Relaxed structures: P4/nmm LaOBr(001) on R3m GeTe(11-20)

6 cells of LaOBr(001) on 4 of GeTe(11-20), with [110] along [2-201]; the film is strained by +3.6% and −2.8% in the plane and −0.2% along its normal. The learned potential PET-MAD placed the film on the substrate, for up to three pairs of terminations. DFT then relaxed up to 6 Å on each side of the interface, with the rest of the substrate held and the rest of the film rigid, and the same atoms of each slab alone.

The interface (36 Br, 44 Ge, 36 La, 36 O and 44 Te atoms), relaxed in r2SCAN+rVV10:
196
Lattice="0.281 6.0019 0 -17.278 0 0 0 0 57.6" pbc="T T F"
Te -13.173 2.761 6.558
Te -8.854 2.761 6.558
Te -4.534 2.761 6.558
Te -0.215 2.761 6.558
Ge -13.258 0.068 6.828
Ge -8.939 0.068 6.828
Ge -4.619 0.068 6.828
Ge -0.3 0.068 6.828
Ge -15.198 2.937 8.439
Ge -10.879 2.937 8.439
Ge -6.559 2.937 8.439
Ge -2.24 2.937 8.439
Te -15.194 5.783 8.632
Te -10.875 5.783 8.632
Te -6.555 5.783 8.632
Te -2.236 5.783 8.632
Te -13.136 2.795 10.825
Te -8.817 2.795 10.825
Te -4.497 2.795 10.825
Te -0.178 2.795 10.825
Ge -13.045 0.078 10.904
Ge -8.726 0.078 10.904
Ge -4.406 0.078 10.904
Ge -0.087 0.078 10.904
Ge -14.996 2.988 12.888
Ge -10.677 2.988 12.888
Ge -6.358 2.988 12.888
Ge -2.038 2.988 12.888
Te -15.145 5.795 12.888
Te -10.825 5.795 12.888
Te -6.506 5.795 12.888
Te -2.186 5.795 12.888
Te -13.126 2.794 14.977
Te -8.806 2.794 14.977
Te -4.487 2.794 14.977
Te -0.167 2.794 14.977
Ge -12.696 5.989 14.977
Ge -8.377 5.989 14.977
Ge -4.057 5.989 14.977
Ge 0.262 5.989 14.977
Ge -14.996 2.988 17.065
Ge -10.677 2.988 17.065
Ge -6.358 2.988 17.065
Ge -2.038 2.988 17.065
Te -15.145 5.795 17.065
Te -10.825 5.795 17.065
Te -6.506 5.795 17.065
Te -2.186 5.795 17.065
Te -13.126 2.794 19.153
Te -8.806 2.794 19.153
Te -4.487 2.794 19.153
Te -0.167 2.794 19.153
Ge -12.696 5.989 19.153
Ge -8.377 5.989 19.153
Ge -4.057 5.989 19.153
Ge 0.262 5.989 19.153
Ge -14.996 2.988 21.242
Ge -10.677 2.988 21.242
Ge -6.358 2.988 21.242
Ge -2.038 2.988 21.242
Te -15.145 5.795 21.242
Te -10.825 5.795 21.242
Te -6.506 5.795 21.242
Te -2.186 5.795 21.242
Ge -13.063 0.078 23.22
Ge -8.751 0.069 23.211
Ge -4.424 0.065 23.206
Ge -0.098 0.074 23.217
Te -13.163 2.79 23.338
Te -8.842 2.779 23.323
Te -4.503 2.772 23.29
Te -0.181 2.784 23.307
Ge -2.268 2.904 25.546
Te -2.261 5.75 25.459
Te -15.221 5.798 25.474
Te -10.891 5.806 25.465
Te -6.579 5.763 25.458
Ge -15.211 2.949 25.644
Ge -6.598 2.915 25.55
Ge -10.884 2.956 25.635
Ge -13.276 0.115 27.292
Ge -8.947 0.105 27.285
Ge -4.635 0.074 27.281
Ge -0.335 0.082 27.294
Te -4.555 2.714 27.374
Te -0.315 2.733 27.466
Te -13.197 2.781 27.543
Te -8.808 2.761 27.469
Br -7.772 0.418 30.72
Br -2.052 0.426 30.701
Br -13.562 0.399 30.769
Br -16.238 3.483 30.8
Br -10.563 3.463 30.784
Br -4.774 3.492 30.865
La -16.425 0.434 32.342
La -10.673 0.434 32.341
La -4.909 0.437 32.342
La -13.408 3.441 32.335
La -7.655 3.441 32.334
La -1.885 3.445 32.33
O -14.918 1.933 33.517
O -12.04 1.933 33.525
O -9.159 1.934 33.503
O -6.286 1.938 33.523
O -3.392 1.936 33.511
O -0.522 1.939 33.513
O -14.777 4.942 33.538
O -11.899 4.941 33.524
O -9.019 4.94 33.522
O -6.147 4.948 33.526
O -3.25 4.946 33.531
O -0.382 4.944 33.509
La -13.55 0.437 34.721
La -7.79 0.44 34.719
La -2.03 0.44 34.717
La -16.287 3.438 34.707
La -10.531 3.436 34.709
La -4.769 3.44 34.701
Br -16.429 0.438 36.197
Br -10.67 0.438 36.197
Br -4.91 0.438 36.197
Br -13.409 3.439 36.197
Br -7.649 3.439 36.197
Br -1.89 3.439 36.197
Br -13.549 0.437 38.216
Br -7.79 0.437 38.216
Br -2.031 0.437 38.216
Br -16.288 3.438 38.216
Br -10.529 3.438 38.216
Br -4.77 3.438 38.216
La -16.429 0.438 39.71
La -10.669 0.438 39.71
La -4.91 0.438 39.71
La -13.409 3.439 39.71
La -7.649 3.439 39.71
La -1.89 3.439 39.71
O -14.921 1.939 40.897
O -12.039 1.938 40.904
O -9.161 1.939 40.897
O -6.28 1.938 40.904
O -3.402 1.939 40.897
O -0.52 1.938 40.904
O -14.778 4.939 40.904
O -11.9 4.94 40.897
O -9.019 4.939 40.904
O -6.141 4.94 40.897
O -3.26 4.939 40.904
O -0.382 4.94 40.897
La -13.549 0.44 42.092
La -7.79 0.44 42.092
La -2.031 0.44 42.092
La -16.288 3.441 42.092
La -10.529 3.441 42.092
La -4.77 3.441 42.092
Br -16.429 0.438 43.585
Br -10.67 0.438 43.585
Br -4.91 0.438 43.585
Br -13.409 3.439 43.585
Br -7.649 3.439 43.585
Br -1.89 3.439 43.585
Br -13.549 0.437 45.605
Br -7.79 0.437 45.605
Br -2.031 0.437 45.605
Br -16.288 3.438 45.605
Br -10.529 3.438 45.605
Br -4.77 3.438 45.605
La -16.427 0.442 47.091
La -10.668 0.442 47.091
La -4.909 0.442 47.091
La -13.407 3.443 47.091
La -7.648 3.443 47.091
La -1.889 3.443 47.091
O -14.914 1.941 48.284
O -12.033 1.939 48.292
O -9.155 1.941 48.284
O -6.274 1.939 48.292
O -3.396 1.941 48.284
O -0.514 1.939 48.292
O -14.772 4.94 48.292
O -11.894 4.942 48.284
O -9.013 4.94 48.292
O -6.135 4.942 48.284
O -3.254 4.94 48.292
O -0.375 4.942 48.284
La -13.546 0.439 49.478
La -7.787 0.439 49.478
La -2.027 0.439 49.478
La -16.285 3.441 49.478
La -10.526 3.441 49.478
La -4.766 3.441 49.478
Br -16.427 0.437 51.066
Br -10.667 0.437 51.066
Br -4.908 0.437 51.066
Br -13.406 3.438 51.066
Br -7.647 3.438 51.066
Br -1.888 3.438 51.066

The strained slab of P4/nmm LaOBr(001) alone (36 Br, 36 La and 36 O atoms), relaxed in r2SCAN+rVV10:
108
Lattice="0.281 6.0019 0 -17.278 0 0 0 0 33.6" pbc="T T F"
Br -13.554 0.417 6.645
Br -7.794 0.418 6.646
Br -2.035 0.418 6.646
Br -16.293 3.418 6.646
Br -10.534 3.418 6.645
Br -4.774 3.42 6.645
La -16.433 0.421 8.229
La -10.675 0.421 8.229
La -4.915 0.421 8.229
La -13.412 3.423 8.229
La -7.654 3.423 8.229
La -1.895 3.421 8.229
O -14.923 1.919 9.411
O -12.044 1.92 9.421
O -9.164 1.92 9.412
O -6.284 1.92 9.421
O -3.404 1.921 9.411
O -0.525 1.919 9.421
O -14.783 4.921 9.421
O -11.902 4.921 9.411
O -9.023 4.921 9.421
O -6.143 4.921 9.411
O -3.264 4.922 9.421
O -0.384 4.92 9.411
La -13.554 0.421 10.606
La -7.794 0.421 10.605
La -2.035 0.42 10.605
La -16.293 3.421 10.605
La -10.533 3.422 10.605
La -4.774 3.422 10.605
Br -16.433 0.418 12.098
Br -10.674 0.418 12.098
Br -4.915 0.418 12.098
Br -13.413 3.419 12.098
Br -7.654 3.419 12.098
Br -1.895 3.419 12.098
Br -13.554 0.417 14.118
Br -7.795 0.417 14.118
Br -2.035 0.417 14.118
Br -16.293 3.418 14.118
Br -10.534 3.418 14.118
Br -4.774 3.418 14.118
La -16.433 0.418 15.611
La -10.674 0.418 15.611
La -4.915 0.418 15.611
La -13.413 3.419 15.611
La -7.654 3.419 15.611
La -1.895 3.419 15.611
O -14.925 1.92 16.799
O -12.044 1.918 16.806
O -9.166 1.92 16.799
O -6.284 1.918 16.806
O -3.406 1.92 16.799
O -0.525 1.918 16.806
O -14.783 4.919 16.806
O -11.905 4.921 16.799
O -9.023 4.919 16.806
O -6.146 4.921 16.799
O -3.264 4.919 16.806
O -0.386 4.921 16.799
La -13.554 0.42 17.993
La -7.795 0.42 17.993
La -2.035 0.42 17.993
La -16.293 3.421 17.993
La -10.534 3.421 17.993
La -4.774 3.421 17.993
Br -16.433 0.418 19.487
Br -10.674 0.418 19.487
Br -4.915 0.418 19.487
Br -13.413 3.419 19.487
Br -7.654 3.419 19.487
Br -1.895 3.419 19.487
Br -13.554 0.417 21.506
Br -7.795 0.417 21.506
Br -2.035 0.417 21.506
Br -16.293 3.418 21.506
Br -10.534 3.418 21.506
Br -4.774 3.418 21.506
La -16.432 0.422 22.993
La -10.673 0.422 22.993
La -4.913 0.422 22.993
La -13.412 3.423 22.993
La -7.653 3.423 22.993
La -1.893 3.423 22.993
O -14.919 1.921 24.185
O -12.038 1.92 24.194
O -9.159 1.921 24.185
O -6.278 1.92 24.194
O -3.4 1.921 24.185
O -0.519 1.92 24.194
O -14.777 4.921 24.194
O -11.899 4.922 24.185
O -9.018 4.921 24.194
O -6.139 4.922 24.185
O -3.258 4.921 24.194
O -0.38 4.922 24.185
La -13.551 0.42 25.38
La -7.791 0.42 25.38
La -2.032 0.42 25.38
La -16.29 3.421 25.38
La -10.53 3.421 25.38
La -4.771 3.421 25.38
Br -16.431 0.417 26.967
Br -10.672 0.417 26.967
Br -4.912 0.417 26.967
Br -13.411 3.418 26.967
Br -7.652 3.418 26.967
Br -1.892 3.418 26.967
